Relaxed structures: Fm-3m NaF(100) on P212121 BeO2H2(001)

2 cells of NaF(100) on 1 of BeO2H2(001), with [010] along [100]; the film is strained by +0.4% and −2.5% in the plane and +0.6% along its normal. The learned potential PET-MAD placed the film on the substrate, for up to three pairs of terminations. DFT then relaxed up to 6 Å on each side of the interface, with the rest of the substrate held and the rest of the film rigid, and the same atoms of each slab alone.

The interface (10 Be, 16 F, 20 H, 16 Na and 20 O atoms), relaxed in r2SCAN+rVV10:
82
Lattice="4.4319 0 0 0 4.5644 0 0 0 50.4" pbc="T T F"
H 3.654 2.675 7.698
O 3.87 1.785 7.985
Be 2.769 1.133 8.784
H 0.731 1.938 8.822
O 2.971 4.243 9.256
O 1.567 1.91 9.392
H 3.905 4.068 9.465
Be 2.069 3.239 10.17
H 0.985 0.481 10.56
O 0.824 4.101 10.724
O 3.033 2.744 11.395
H 3.232 1.801 11.543
Be 4.272 3.645 11.942
H 1.632 2.614 12.549
O 3.692 0.413 12.656
O 0.74 2.695 12.947
H 2.8 0.332 13.055
Be 0.158 1.366 13.66
H 1.192 4.073 14.052
O 1.395 0.455 14.204
O 3.611 1.827 14.879
H 3.408 2.773 15.03
Be 2.374 0.917 15.423
H 0.584 1.95 16.028
O 2.955 4.152 16.135
O 1.476 1.87 16.426
H 3.848 4.232 16.533
Be 2.058 3.199 17.138
H 1.024 0.491 17.531
O 0.821 4.11 17.682
O 3.037 2.737 18.358
H 3.24 1.791 18.509
Be 4.274 3.648 18.901
H 1.632 2.614 19.506
O 3.692 0.413 19.614
O 0.74 2.695 19.905
H 2.8 0.332 20.012
Be 0.16 1.363 20.623
H 1.199 4.077 20.99
O 1.396 0.454 21.158
O 3.615 1.797 21.849
H 3.456 2.739 22.028
Be 2.37 0.927 22.38
O 2.852 4.152 23.144
H 0.565 1.701 23.192
O 1.502 1.905 23.353
H 3.707 4.149 23.689
Be 1.68 3.37 23.783
O 0.512 3.992 24.515
H 0.609 0.249 25.021
Na 2.609 0.94 26.646
F 0.393 0.968 26.674
Na 0.356 3.194 26.689
F 2.58 3.218 26.652
F 2.597 0.936 28.949
Na 0.381 0.935 28.969
F 0.371 3.22 28.971
Na 2.587 3.218 28.951
F 0.377 0.936 31.259
Na 2.593 0.936 31.254
Na 0.374 3.218 31.26
F 2.591 3.218 31.255
Na 0.376 0.936 33.555
F 2.592 0.936 33.555
F 0.376 3.219 33.555
Na 2.592 3.219 33.555
F 0.376 0.936 35.842
Na 2.592 0.936 35.842
Na 0.376 3.219 35.842
F 2.592 3.219 35.842
Na 0.376 0.936 38.129
F 2.592 0.936 38.129
F 0.376 3.219 38.129
Na 2.592 3.219 38.129
F 0.383 0.94 40.425
Na 2.597 0.941 40.432
Na 0.381 3.223 40.432
F 2.599 3.222 40.425
Na 0.376 0.935 42.713
Na 2.592 3.218 42.713
F 2.593 0.936 42.751
F 0.377 3.218 42.751

The strained slab of Fm-3m NaF(100) alone (16 F and 16 Na atoms), relaxed in r2SCAN+rVV10:
32
Lattice="4.4319 0 0 0 4.5644 0 0 0 30.24" pbc="T T F"
F 0.369 0.93 7.076
Na 2.586 0.928 7.092
Na 0.37 3.212 7.093
F 2.585 3.211 7.077
Na 0.369 0.934 9.382
F 2.585 0.931 9.386
F 0.369 3.214 9.386
Na 2.586 3.213 9.383
F 0.372 0.932 11.685
Na 2.588 0.932 11.684
Na 0.372 3.215 11.686
F 2.588 3.214 11.685
Na 0.373 0.933 13.984
F 2.589 0.933 13.984
F 0.373 3.215 13.984
Na 2.589 3.215 13.984
F 0.373 0.933 16.271
Na 2.589 0.933 16.271
Na 0.373 3.215 16.271
F 2.589 3.215 16.271
Na 0.373 0.933 18.558
F 2.589 0.933 18.558
F 0.373 3.215 18.558
Na 2.589 3.215 18.558
F 0.38 0.936 20.854
Na 2.594 0.937 20.86
Na 0.378 3.22 20.86
F 2.596 3.219 20.854
Na 0.373 0.932 23.142
Na 2.589 3.214 23.142
F 2.59 0.932 23.179
F 0.374 3.214 23.179

The interface (10 Be, 16 F, 20 H, 16 Na and 20 O atoms), relaxed in r2SCAN+rVV10:
82
Lattice="4.4319 0 0 0 4.5644 0 0 0 50.4" pbc="T T F"
H 0.676 1.941 7.372
O 1.456 1.761 7.899
H 1.105 0.419 8.687
Be 1.891 2.905 8.775
O 0.988 4.099 9.135
O 3.141 2.715 9.684
H 3.413 1.787 9.809
Be 4.344 3.678 10.245
O 3.733 0.407 10.984
H 1.667 2.579 11.021
H 2.821 0.318 11.313
O 0.749 2.691 11.311
Be 0.156 1.354 12.015
H 1.192 4.073 12.406
O 1.395 0.455 12.558
O 3.611 1.827 13.233
H 3.408 2.773 13.385
Be 2.374 0.917 13.777
H 0.584 1.95 14.382
O 2.955 4.152 14.489
O 1.476 1.87 14.78
H 3.848 4.232 14.888
Be 2.058 3.199 15.493
H 1.024 0.491 15.885
O 0.821 4.11 16.036
O 3.037 2.737 16.712
H 3.24 1.791 16.863
Be 4.274 3.648 17.256
H 1.632 2.614 17.861
O 3.692 0.413 17.968
O 0.74 2.695 18.259
H 2.8 0.332 18.366
Be 0.158 1.366 18.972
H 1.192 4.073 19.364
O 1.395 0.455 19.515
O 3.611 1.827 20.191
H 3.403 2.768 20.337
Be 2.375 0.921 20.735
H 0.609 1.955 21.408
O 2.957 4.151 21.438
H 3.878 4.243 21.735
O 1.513 1.868 21.764
Be 2.099 3.175 22.507
H 1.153 0.494 22.891
O 0.873 4.129 23.012
O 3.115 2.819 23.688
H 3.342 1.903 24.039
Be 4.089 3.971 23.974
O 3.725 0.622 24.776
H 2.987 0.561 25.411
F 0.163 3.014 26.942
Na 2.377 2.979 26.932
Na 0.177 0.739 26.973
F 2.351 0.698 26.987
Na 0.163 3.005 29.245
F 2.379 2.993 29.24
F 0.161 0.722 29.259
Na 2.377 0.711 29.275
F 0.163 3.001 31.547
Na 0.163 0.719 31.559
F 2.379 0.716 31.555
Na 2.379 2.998 31.553
F 0.163 0.718 33.852
Na 2.379 0.718 33.852
Na 0.163 3 33.852
F 2.379 3 33.852
Na 0.163 0.718 36.139
F 2.379 0.718 36.139
F 0.163 3 36.139
Na 2.379 3 36.139
F 0.163 0.718 38.426
Na 2.379 0.718 38.426
Na 0.163 3 38.426
F 2.379 3 38.426
Na 0.169 0.722 40.729
F 2.386 0.721 40.722
F 0.17 3.004 40.722
Na 2.385 3.004 40.729
F 0.164 0.717 43.048
Na 2.379 0.717 43.011
Na 0.163 2.999 43.011
F 2.38 2.999 43.048
